Relaxed structures: amorphous Si51Y25La18Zr6 oxynitride with 20% N

A learned potential made each cell by melting and quenching, and DFT then relaxed it at 0 K.

A cell of the glass, with its volume free (La7N12O48Si19Y9Zr2), relaxed in r2SCAN+rVV10:
97
Lattice="10.9356 0 0 0 10.9356 0 0 0 10.9356" pbc="T T T"
Si 8.14 7.166 0.106
Si 5.607 9.19 0.124
Si 7.319 2.189 0.279
O 1.757 9.211 0.369
Si 9.217 4.548 0.515
N 6.97 8.284 0.536
O 7.923 5.599 0.673
O 2.442 6.481 0.737
Si 4.074 6.524 0.657
O 8.527 3.143 0.828
N 4.045 3.397 0.804
O 9.593 7.621 0.784
Si 2.371 3.47 0.914
O 1.751 1.957 1.145
Y 8.6 9.955 1.213
O 4.957 10.088 1.317
O 10.588 10.729 1.533
Y 4.021 1.082 1.586
N 10.448 5.012 1.581
O 6.369 2.209 1.664
Y 6.017 4.78 1.914
O 4.461 6.391 2.243
O 1.991 4.142 2.402
Zr 0.635 0.971 2.63
La 2.666 8.844 2.617
Si 0.36 4.257 2.844
O 2.448 0.142 2.855
N 7.61 0.236 2.997
Y 9.97 6.917 2.957
Si 6.66 1.585 3.192
O 10.768 2.794 3.318
O 7.836 5.742 3.32
O 8.698 8.839 3.486
O 5.097 1.328 3.623
O 0.757 8.168 3.607
O 5.044 4.371 3.939
O 0.536 5.348 4.025
O 7.347 2.775 4.091
Si 7.745 9.983 4.15
La 3.014 5.642 4.248
O 4.039 7.861 4.528
O 0.128 0.473 4.788
O 6.279 9.423 4.778
Si 7.88 6.103 4.876
O 6.438 6.802 5.273
O 9.259 6.823 5.271
Si 5.447 8.1 5.287
O 2.57 10.608 5.431
O 8.409 10.564 5.539
La 3.907 1.575 5.634
La 9.132 2.025 5.648
Zr 6.109 3.904 5.578
La 10.405 8.857 5.646
O 7.939 4.791 5.898
Si 1.186 0.386 6.063
O 3.811 4.042 6.22
O 6.109 2.087 6.302
O 1.866 7.216 6.39
O 1.619 1.883 6.547
O 5.034 8.427 6.833
Y 2.886 9.168 7.008
O 9.974 3.4 7.228
Y 6.685 10.528 7.201
N 0.755 10.229 7.253
O 4.431 0.179 7.509
O 5.781 5.014 7.499
O 7.671 8.627 7.467
Si 4.234 4.594 7.703
Y 9.434 5.481 7.722
O 10.127 7.707 7.762
O 8.261 0.892 7.945
Si 1.867 6.575 7.877
O 3.408 5.944 8.067
O 0.775 5.418 8.2
La 0.735 2.913 8.644
Si 8.843 8.348 8.568
O 3.98 3.498 8.846
La 5.883 7.196 8.791
N 1.783 7.736 9.104
O 3.043 9.919 9.224
Si 4.439 10.894 9.163
Si 8.88 0.457 9.387
N 8.246 6.938 9.354
O 10.429 1.115 9.489
N 9.244 9.691 9.525
N 5.733 9.843 9.455
Y 0.499 10.069 9.51
O 9.819 4.665 9.931
N 4.197 1.238 10.174
Si 4.649 2.85 10.223
O 6.309 3.05 10.232
Si 2.757 8.561 10.209
O 1.591 4.107 10.582
Y 0.625 6.106 10.59
N 7.928 0.747 10.749
O 5.185 5.66 10.794
N 4.259 8.043 10.785

A cell of the glass, with its volume free (La7N13O50Si20Y10Zr2), relaxed in r2SCAN+rVV10:
102
Lattice="11.1541 0 0 0 11.1541 0 0 0 11.1541" pbc="T T T"
O 2.778 4.723 0.114
Si 4.071 5.824 0.057
O 2.815 9.409 0.126
O 4.301 1.757 0.245
N 7.904 4.597 0.316
Si 2.358 7.906 0.515
Si 5.742 0.937 0.621
La 9.737 2.964 0.756
O 5.157 4.8 0.762
O 7.795 9.68 0.776
N 3.745 7.11 1.154
Zr 9.705 10.657 1.178
Si 6.69 5.1 1.29
Y 2.72 0.009 1.466
O 10.679 5.152 1.471
O 5.081 10.884 1.464
O 6.733 1.864 1.555
N 1.069 7.827 1.636
O 0.6 10.496 1.854
O 6.731 6.54 2.044
La 5.721 8.705 2.144
N 9.56 1.084 2.338
Si 0.381 9.031 2.564
O 9.887 8.988 2.633
La 3.453 3.524 2.695
O 6.53 4.176 2.707
O 1.942 5.298 2.674
Si 0.342 5.17 2.856
O 2.519 1.515 3.045
Si 6.62 2.581 3.018
Y 2.652 7.321 3.331
O 5.261 2.098 3.725
O 0.217 3.739 3.721
O 4.047 8.937 3.815
Si 8.929 1.03 3.879
O 10.984 6.345 3.893
O 1.112 9.061 4.01
O 7.825 10.95 4.101
N 7.873 2.374 4.176
O 4.331 5.695 4.277
Y 6.622 5.948 4.274
O 6.71 8.11 4.353
Y 8.682 8.913 4.532
N 8.66 5.009 4.648
O 2.405 4.2 5.046
O 10.02 0.936 5.128
La 1.795 0.57 5.151
Si 9.986 5.854 5.233
Si 0.784 3.841 5.302
Si 8.065 3.657 5.421
Y 6.304 1.041 5.484
Si 3.322 5.459 5.534
O 2.546 6.929 5.696
O 6.474 4.059 5.751
N 9.502 7.317 5.904
Y 0.497 8.246 6.044
O 0.824 2.457 6.122
Y 4.285 8.823 6.138
N 11.118 4.998 6.199
O 10.058 9.839 6.15
O 3.664 1.422 6.301
O 2.259 9.861 6.5
Si 9.623 0.182 6.595
O 8.761 3.012 6.709
O 8.003 0.364 6.78
O 5.222 10.648 6.779
O 3.876 5.208 7.001
Si 4.561 0.84 7.508
O 5.915 7.576 7.485
N 5.889 1.869 7.807
Y 5.619 4.211 7.851
La 8.315 7.269 7.976
N 10.318 0.619 8.102
La 10.635 3.33 8.067
O 0.79 7.955 8.079
Y 2.409 6.501 8.325
O 3.794 8.45 8.453
N 7.292 5.311 8.633
Zr 7.596 1.174 8.766
O 3.79 0.458 8.91
O 1.339 4.773 8.946
Si 5.169 7.641 8.971
La 1.821 9.811 9.073
N 8.304 10.139 9.181
O 3.005 2.919 9.427
O 8.505 2.942 9.509
Si 9.857 10.828 9.461
O 9.789 5.198 9.643
N 4.48 6.21 9.619
Si 8.22 4.609 9.807
O 6.231 8.44 10.017
Si 3.302 1.487 10.09
Si 1.88 3.905 10.178
O 10.856 9.84 10.3
O 6.471 0.713 10.387
O 1.668 7.226 10.357
O 8.796 7.783 10.38
Si 7.754 9.069 10.398
O 2.036 0.736 10.697
O 9.543 0.778 10.712
O 0.632 3.111 10.779
Y 10.662 6.746 11.002

A cell of the glass, with its volume free (La7N12O50Si19Y9Zr3), relaxed in r2SCAN+rVV10:
100
Lattice="11.0369 0 0 0 11.0369 0 0 0 11.0369" pbc="T T T"
O 1.867 3.328 0.121
Zr 2.523 8.867 0.167
O 6.635 10.222 0.151
La 0.732 5.559 0.342
O 10.261 1.119 0.472
O 0.49 8.836 0.704
Si 3.319 3.344 0.797
O 7.086 5.325 0.911
O 9.018 9.147 0.924
La 5.113 6.577 1.113
La 5.984 1.566 1.334
O 2.442 6.899 1.277
O 3.915 4.61 1.547
O 1.701 0.483 1.574
O 8.141 0.794 1.748
Si 9.663 1.386 1.998
O 3.516 2.203 2.006
N 3.171 9.034 2.176
Y 7.325 9.63 2.387
N 9.889 2.983 2.586
O 1.393 4.431 2.612
N 5.434 10.77 2.571
Y 0.585 9.738 2.72
Si 2.69 7.513 2.809
O 6.479 7.466 2.804
Si 2.446 1.17 2.867
La 7.925 5.235 3.045
O 6.571 2.979 3.086
N 10.312 5.785 3.055
N 10.309 0.341 3.201
Si 10.914 4.182 3.153
Si 4.167 9.988 3.313
O 3.816 6.517 3.446
Y 3.298 4.316 3.727
N 1.386 7.75 3.833
O 1.774 2.227 3.944
N 2.933 11.035 3.985
Si 10.988 6.908 4.135
O 10.022 8.276 4.187
O 5.691 5.013 4.251
Si 6.012 3.424 4.529
O 7.676 9.515 4.541
N 4.49 8.924 4.626
Zr 10.689 1.568 4.703
O 10.868 3.78 4.834
Zr 5.6 7.204 4.755
O 4.601 2.756 4.992
O 8.011 6.837 4.96
Si 8.622 8.335 5.087
O 7.317 3.423 5.523
O 0.048 6.182 5.686
N 9.08 1.262 5.941
N 2.238 4.272 5.887
La 2.566 9.309 5.877
O 0.863 0.499 6.03
Si 0.587 4.643 6.027
Y 2.842 1.76 6.086
O 6.29 8.036 6.444
O 4.396 6.047 6.459
Si 8.034 2.38 6.558
O 9.107 8.89 6.567
La 6.692 10.311 6.719
Si 3.207 5.103 7.02
O 3.781 10.965 7.218
O 6.614 1.8 7.394
O 10.946 4.136 7.414
O 0.898 8.353 7.541
Y 10.211 10.776 7.492
O 2.088 5.974 7.86
O 3.477 8.237 7.936
N 8.558 3.162 8.04
O 3.859 3.971 8.039
La 9.742 7.183 8.031
Y 5.559 7.178 8.222
Si 2.082 7.551 8.334
O 8.286 11.004 8.327
Si 10.187 3.191 8.549
O 2.575 1.642 8.619
O 10.771 1.677 8.718
O 7.656 6.476 8.669
Si 3.351 0.246 8.777
Si 7.166 2.489 8.806
O 6.172 9.223 8.771
O 6.285 3.851 9.083
Si 4.724 4.156 9.407
O 10.061 9.356 9.555
O 4.696 0.154 9.737
O 2.279 10.419 9.745
O 10.256 4.039 9.933
O 4.67 5.696 9.853
O 1.827 7.403 9.924
Si 5.53 9.809 10.112
O 7.343 1.836 10.241
Y 8.252 5.154 10.2
Y 1.122 1.363 10.481
N 9.913 6.806 10.541
Y 8.602 10.982 10.477
O 4.375 3.051 10.595
O 4.552 8.616 10.682
Si 10.087 8.438 10.951

A cell of the glass, with its volume free (La6N12O48Si19Y10Zr2), relaxed in r2SCAN+rVV10:
97
Lattice="11.0433 0 0 0 11.0433 0 0 0 11.0433" pbc="T T T"
N 7.966 0.046 0.014
O 1.258 5.405 0.048
O 5.916 6.376 0.049
O 0.324 2.635 0.26
O 3.624 4.233 0.444
Y 7.465 4.788 0.399
O 0.786 7.939 0.424
Si 1.05 9.654 0.36
O 4.918 1.884 0.471
La 6.589 8.585 0.605
Si 9.4 10.491 0.675
O 4.202 8.885 1.001
O 8.319 6.597 1.167
Si 10.338 2.258 1.417
Si 4.536 3.248 1.391
O 9.066 9.103 1.437
O 8.856 2.993 1.512
Y 6.929 1.399 1.593
O 9.905 0.66 1.728
O 6.061 3.639 1.78
N 1.223 10.219 1.955
La 1.698 4.435 2.177
O 6.002 10.637 2.423
O 3.591 2.848 2.63
O 0.206 2.531 2.769
Y 3.206 9.534 2.818
O 10.44 5.403 2.925
Y 8.887 7.519 3.079
O 6.862 8.401 3.29
Zr 0.601 0.371 3.538
O 7.215 1.813 3.681
O 3.934 5.27 3.825
Si 6.231 9.778 3.795
O 7.906 5.794 3.948
La 8.935 3.469 4.043
O 3.043 7.832 3.996
O 1.571 5.772 4.129
N 2.459 0.311 4.319
Si 11.022 5.862 4.376
Si 3.064 6.383 4.61
O 4.75 9.822 4.566
Y 4.424 3.349 4.726
O 10.556 10.019 4.713
N 10.382 7.295 4.88
O 7.193 10.563 4.903
O 10.29 1.705 4.97
Si 6.704 1.127 5.063
O 6.568 4.057 5.087
Si 6.922 5.659 5.198
Si 3.816 0.061 5.288
N 5.072 1.226 5.464
O 10.662 4.69 5.467
O 5.759 6.816 5.533
Si 10.781 8.698 5.719
O 7.648 1.677 6.248
O 2.415 3.581 6.161
O 3.029 6.156 6.241
Y 9.403 0.185 6.364
O 1.174 8.71 6.425
Y 0.412 2.741 6.532
O 4.741 4.172 6.848
N 7.647 5.89 6.776
O 3.425 10.621 6.816
Si 3.236 4.727 7.025
N 9.619 8.854 6.973
Si 6.382 6.993 7.087
O 0.258 0.698 7.369
O 9.287 3.575 7.363
La 9.965 6.135 7.373
O 6.888 8.535 7.369
La 6.889 3.571 7.578
La 5.547 10.57 7.849
Y 1.552 10.142 7.934
Si 8.387 9.032 8.081
O 5.398 6.529 8.259
N 8.106 10.678 8.285
O 2.889 4.862 8.605
O 0.243 3.471 8.678
Si 9.66 3.516 8.997
O 0.436 6.936 9.136
N 6.311 1.372 9.187
O 3.609 2.103 9.257
O 8.468 8.096 9.416
Si 7.891 0.776 9.513
O 8.925 2.096 9.472
N 9.061 4.913 9.748
O 4.987 9.285 9.677
O 5.693 3.832 9.827
Si 5.076 2.261 9.874
Zr 4.53 5.75 9.861
Y 1.93 3.355 9.969
N 3.137 7.253 10.177
N 2.249 9.861 10.212
Si 1.526 6.853 10.358
Si 3.616 8.887 10.498
Y 9.791 7.01 10.708
O 10.662 10.197 10.713

A cell of the glass, with its volume free (La7N12O48Si19Y9Zr2), relaxed in r2SCAN+rVV10:
97
Lattice="11.0038 0 0 0 11.0038 0 0 0 11.0038" pbc="T T T"
N 2.394 0.666 0.06
N 1.079 3.77 0.078
Y 3.018 7.127 0.187
O 0.991 6.53 0.545
Zr 0.655 1.808 0.747
Si 1.654 10.249 0.703
Y 9.127 10.905 0.878
N 3.265 5.071 1.142
La 7.101 7.6 1.123
O 9.532 2.119 1.368
O 2.766 9.201 1.398
O 7.093 0.846 1.452
O 4.799 7.69 1.587
N 0.425 10.855 1.709
La 5.247 3.933 1.778
O 10.222 7.867 1.943
O 7.131 5.319 2.001
Y 1.157 5.073 2.191
Si 3.829 8.573 2.525
O 8.083 9.451 2.54
N 0.524 2.825 2.758
Si 9.819 2.862 2.803
O 9.502 4.514 2.775
Si 9.216 8.372 3.095
Y 6.115 0.25 3.214
Si 8.124 5.321 3.337
O 2.8 7.516 3.28
O 5.316 2.235 3.488
O 8.385 6.999 3.507
N 4.427 9.758 3.538
O 2.83 2.138 3.554
Si 1.289 2.073 4.04
O 9.304 2.132 4.144
O 4.109 4.381 4.182
O 9.95 9.084 4.322
La 1.289 9.182 4.279
Si 4.076 2.755 4.449
O 1.275 5.551 4.567
O 0.983 0.637 4.811
N 7.577 4.786 4.79
O 5.337 7.637 4.932
O 7.223 0.689 4.996
Y 3.492 6.266 5.105
Si 4.653 9.123 5.12
O 1.046 3.055 5.383
La 9.508 0.095 5.476
O 3.168 8.709 5.774
Si 0.932 4.635 5.865
N 3.816 2.18 5.991
N 5.231 10.236 6.24
La 8.417 3.364 6.334
La 7.108 6.661 6.285
Si 6.518 0.266 6.419
O 0.521 8.414 6.35
O 10.616 4.798 6.75
O 2.273 4.808 6.862
Y 1.792 1.575 7.001
O 7.837 10.665 7.131
O 10.134 1.463 7.228
O 6.206 1.706 7.222
O 4.36 6.157 7.19
O 8.962 7.784 7.237
Si 4.628 2.181 7.455
Si 10.518 8.075 7.546
O 7.487 4.872 7.723
Si 3.571 4.971 7.912
La 3.519 9.594 7.968
O 1.434 10.685 8.024
O 4.576 3.711 8.072
O 6.28 8.073 8.051
O 10.224 9.516 8.423
N 3.742 1.16 8.501
O 0.853 2.786 8.511
O 0.152 7.1 8.713
Si 10.403 2.004 8.757
Y 7.915 9.463 8.907
O 9.409 3.254 9.105
Y 0.095 4.87 9.148
Si 0.387 10.375 9.249
O 2.801 5.143 9.401
O 4.026 7.845 9.432
Si 5.643 7.638 9.461
Y 7.686 4.6 9.807
N 10.614 0.769 9.928
O 7.693 0.44 10.041
Si 3.69 1.332 10.21
O 6.109 6.248 10.19
O 9.38 5.945 10.38
O 6.259 8.836 10.397
N 1.045 9.281 10.395
O 3.764 2.936 10.664
O 5.104 0.751 10.813
Si 2.689 4.159 10.836
Zr 10.519 7.643 10.809
O 8.915 8.907 10.846
Si 6.646 1.285 10.935
O 6.648 2.916 10.858

A cell of the glass, with its volume free (La7N12O48Si19Y9Zr2), relaxed in r2SCAN+rVV10:
97
Lattice="10.9306 0 0 0 10.9306 0 0 0 10.9306" pbc="T T T"
O 3.558 2.315 0.067
N 9.193 2.703 0.205
Y 1.441 6.717 0.303
O 8.307 6.276 0.351
O 3.004 8.583 0.41
N 6.847 1.056 0.524
Si 7.558 2.604 0.591
Y 4.449 0.317 0.689
O 2.176 10.878 0.879
La 0.353 1.829 0.96
O 4.913 6.359 1.003
O 0.556 8.695 1.114
Si 2.03 9.374 1.519
Zr 8.004 10.41 1.734
O 4.125 4.194 1.825
O 5.873 9.673 1.829
O 7.302 3.411 2.037
O 8.577 8.539 2.051
Si 3.851 5.819 2.228
Y 7.088 6.797 2.231
N 2.211 6.076 2.282
O 4.415 1.606 2.424
O 9.772 0.158 2.521
O 1.886 2.888 2.619
Si 3.49 2.912 2.642
Y 10.571 8.861 3.174
N 2.037 9.347 3.159
O 9.745 3.28 3.296
Si 8.151 3.769 3.442
Si 5.927 9.637 3.514
O 4.711 6.02 3.619
O 7.173 10.799 3.669
N 7.927 5.408 3.816
La 0.744 4.89 3.853
N 6.266 8.077 3.979
O 4.071 3.292 4.151
O 10.022 7.042 4.217
N 4.62 10.376 4.279
Y 5.579 1.525 4.395
Si 3.164 9.511 4.36
Y 9.466 1.281 4.453
O 7.584 2.647 4.513
Si 5.022 7.227 4.699
Si 8.853 6.193 5.029
O 3.646 8.059 4.993
O 10.756 9.774 5.169
O 2.37 10.229 5.645
O 0.412 1.355 5.656
Si 3.516 3.219 5.706
N 2.056 3.971 5.789
O 1.247 6.478 5.783
N 9.691 5.079 5.985
Si 0.855 10.781 5.952
O 3.783 1.688 6.06
O 8.189 7.336 6.1
O 5.398 6.617 6.185
O 8.842 0.577 6.397
O 4.793 4.098 6.42
O 6.241 1.143 6.534
Si 1.848 5.321 6.697
O 6.831 9.635 6.852
La 10.926 8.008 6.966
Si 7.464 0.225 7.112
Si 4.7 5.557 7.189
La 4.266 10.557 7.231
Si 7.692 8.289 7.339
O 3.15 5.901 7.463
O 0.739 10.389 7.545
Si 9.861 4.975 7.595
O 9.057 8.954 7.947
La 6.58 3.102 7.955
O 0.705 5.033 7.981
O 9.233 3.655 8.35
La 10.239 1.359 8.394
O 3.431 8.812 8.5
O 5.44 5.417 8.617
O 9.339 6.12 8.622
N 7.637 0.856 8.681
O 6.979 7.728 8.667
O 4.376 2.84 8.754
O 3.088 0.535 9.101
N 1.488 2.747 9.279
Si 3.053 2.116 9.432
O 0.389 7.971 9.381
Si 1.303 4.379 9.57
Y 1.606 9.826 9.634
La 4.929 7.903 9.827
O 5.563 10.31 9.788
Si 7.038 0.076 10.033
O 2.663 5.228 9.983
Y 9.13 7.99 10.001
O 10.899 0.279 10.179
O 6.818 3.614 10.381
Zr 9.118 4.649 10.384
Y 4.656 4.3 10.565
O 8.03 9.824 10.627
N 0.156 4.887 10.694
